Relaxed structures: F-43m GaN(110) on Fm-3m CaF2(110)

3 cells of GaN(110) on 2 of CaF2(110), with [1-1-2] along [001]; the film is strained by −1.5% and −1.5% in the plane and +0.9% along its normal. The learned potential PET-MAD placed the film on the substrate, for up to three pairs of terminations. DFT then relaxed up to 6 Å on each side of the interface, with the rest of the substrate held and the rest of the film rigid, and the same atoms of each slab alone.

The interface (20 Ca, 40 F, 36 Ga and 36 N atoms), relaxed in r2SCAN+rVV10:
132
Lattice="0 5.4269 0 -7.6747 0 0 0 0 50.4" pbc="T T F"
F -7.672 1.426 6.603
F -3.835 1.426 6.603
F -7.671 4 6.611
F -3.834 4 6.611
Ca -5.753 2.713 6.79
Ca -1.916 2.713 6.79
Ca -7.673 0 8.462
Ca -3.836 0 8.462
F -5.754 1.349 8.565
F -1.917 1.349 8.565
F -5.754 4.078 8.567
F -1.916 4.078 8.567
F -7.673 1.355 10.448
F -3.836 1.355 10.448
F -7.674 4.071 10.45
F -3.836 4.071 10.45
Ca -5.755 2.713 10.484
Ca -1.918 2.713 10.484
Ca -3.837 0 12.378
Ca 0 0 12.378
F -5.756 1.357 12.378
F -1.919 1.357 12.378
F -5.756 4.07 12.378
F -1.919 4.07 12.378
F -3.837 1.357 14.297
F 0 1.357 14.297
Ca -5.756 2.713 14.297
Ca -1.919 2.713 14.297
F -3.837 4.07 14.297
F 0 4.07 14.297
Ca -3.837 0 16.216
Ca 0 0 16.216
F -5.756 1.357 16.216
F -1.919 1.357 16.216
F -5.756 4.07 16.216
F -1.919 4.07 16.216
F -3.837 1.357 18.134
F 0 1.357 18.134
Ca -5.756 2.713 18.134
Ca -1.919 2.713 18.134
F -3.837 4.07 18.134
F 0 4.07 18.134
F -5.723 1.397 19.975
F -1.918 4.053 20.03
Ca -3.837 5.414 20.038
F -1.924 1.359 20.107
F -5.795 4.111 20.066
Ca -0.023 5.405 20.086
Ca -5.8 2.765 21.903
F -3.806 3.95 21.853
F -0.146 3.752 21.997
F -7.189 1.025 22.061
F -4.095 1.344 22.091
Ca -2.008 2.522 22.05
F -1.881 0.359 22.761
F -5.726 4.333 23.711
Ca -3.752 5.281 23.701
Ca -0.114 5.072 23.867
F -2.533 3.443 24.285
F -0.299 1.738 24.522
N -3.069 0.311 26.029
N -5.53 2.201 26.099
N -0.406 4.11 26.1
Ga -7.386 2.368 26.184
Ga -2.272 4.033 26.194
Ga -4.859 0.545 26.462
Ga -2.359 1.252 27.625
N -0.448 1.334 27.679
Ga -4.919 3.089 27.689
N -2.996 3.066 27.684
Ga -7.506 4.942 27.705
N -5.585 4.881 27.797
N -2.996 0.383 29.284
Ga -7.494 2.202 29.305
N -5.56 2.198 29.32
Ga -2.372 3.981 29.305
N -0.45 4.023 29.316
Ga -4.923 0.383 29.378
Ga -2.37 1.276 30.899
N -0.444 1.301 30.907
Ga -4.933 3.087 30.917
N -3.006 3.099 30.907
Ga -7.498 4.904 30.915
N -5.569 4.904 30.937
Ga -4.934 0.377 32.514
N -3.006 0.391 32.514
Ga -7.492 2.186 32.514
N -5.564 2.2 32.514
Ga -2.375 3.995 32.514
N -0.447 4.009 32.514
Ga -2.375 1.282 34.118
N -0.447 1.295 34.118
Ga -4.934 3.09 34.118
N -3.006 3.104 34.118
Ga -7.492 4.899 34.118
N -5.564 4.913 34.118
Ga -4.934 0.377 35.723
N -3.006 0.391 35.723
Ga -7.492 2.186 35.723
N -5.564 2.2 35.723
Ga -2.375 3.995 35.723
N -0.447 4.009 35.723
Ga -2.375 1.282 37.327
N -0.447 1.295 37.327
Ga -4.934 3.09 37.327
N -3.006 3.104 37.327
Ga -7.492 4.899 37.327
N -5.564 4.913 37.327
Ga -4.934 0.377 38.932
N -3.006 0.391 38.931
Ga -7.492 2.186 38.932
N -5.564 2.2 38.931
Ga -2.375 3.995 38.932
N -0.447 4.009 38.931
Ga -2.369 1.289 40.512
N -0.441 1.302 40.538
Ga -4.927 3.098 40.512
N -2.999 3.111 40.538
Ga -7.486 4.907 40.512
N -5.557 4.92 40.538
N -3.007 0.385 42.132
N -5.566 2.194 42.132
N -0.449 4.003 42.132
Ga -4.924 0.387 42.174
Ga -7.482 2.196 42.174
Ga -2.366 4.005 42.174
Ga -2.248 1.453 43.53
Ga -4.806 3.262 43.53
Ga -7.364 5.071 43.53
N -0.439 1.298 43.767
N -2.997 3.107 43.767
N -5.556 4.915 43.767

The strained slab of F-43m GaN(110) alone (36 Ga and 36 N atoms), relaxed in r2SCAN+rVV10:
72
Lattice="0 5.4269 0 -7.6747 0 0 0 0 30.72" pbc="T T F"
N -3.005 0.41 6.511
N -5.563 2.219 6.511
N -0.447 4.028 6.511
Ga -4.816 0.563 6.743
Ga -7.374 2.372 6.743
Ga -2.257 4.181 6.743
Ga -2.374 1.303 8.107
N -0.457 1.301 8.147
Ga -4.932 3.112 8.108
N -3.015 3.11 8.147
Ga -7.49 4.921 8.107
N -5.574 4.919 8.147
N -3.007 0.409 9.747
N -5.565 2.218 9.747
N -0.449 4.027 9.747
Ga -4.935 0.396 9.766
Ga -7.493 2.205 9.766
Ga -2.377 4.014 9.766
Ga -2.381 1.295 11.347
Ga -4.94 3.104 11.347
Ga -7.498 4.913 11.347
N -0.454 1.307 11.354
N -3.012 3.116 11.354
N -5.57 4.925 11.354
Ga -4.939 0.392 12.95
N -3.011 0.406 12.95
Ga -7.497 2.201 12.95
N -5.569 2.215 12.95
Ga -2.381 4.01 12.95
N -0.453 4.024 12.95
Ga -2.381 1.296 14.555
N -0.453 1.31 14.555
Ga -4.939 3.105 14.555
N -3.011 3.119 14.555
Ga -7.497 4.914 14.555
N -5.569 4.928 14.555
Ga -4.939 0.392 16.159
N -3.011 0.406 16.159
Ga -7.497 2.201 16.159
N -5.569 2.215 16.159
Ga -2.381 4.01 16.159
N -0.453 4.024 16.159
Ga -2.381 1.296 17.764
N -0.453 1.31 17.764
Ga -4.939 3.105 17.764
N -3.011 3.119 17.764
Ga -7.497 4.914 17.764
N -5.569 4.928 17.764
Ga -4.939 0.392 19.368
N -3.011 0.406 19.368
Ga -7.497 2.201 19.368
N -5.569 2.215 19.368
Ga -2.381 4.01 19.368
N -0.453 4.024 19.368
Ga -2.375 1.304 20.948
Ga -4.933 3.113 20.948
Ga -7.491 4.921 20.948
N -0.447 1.317 20.975
N -3.005 3.126 20.975
N -5.563 4.935 20.975
Ga -4.93 0.402 22.61
N -3.013 0.4 22.568
Ga -7.488 2.211 22.61
N -5.571 2.208 22.568
Ga -2.371 4.02 22.61
N -0.455 4.018 22.568
Ga -2.253 1.468 23.966
Ga -4.812 3.276 23.966
Ga -7.37 5.085 23.966
N -0.445 1.312 24.204
N -3.003 3.122 24.204
N -5.561 4.93 24.204
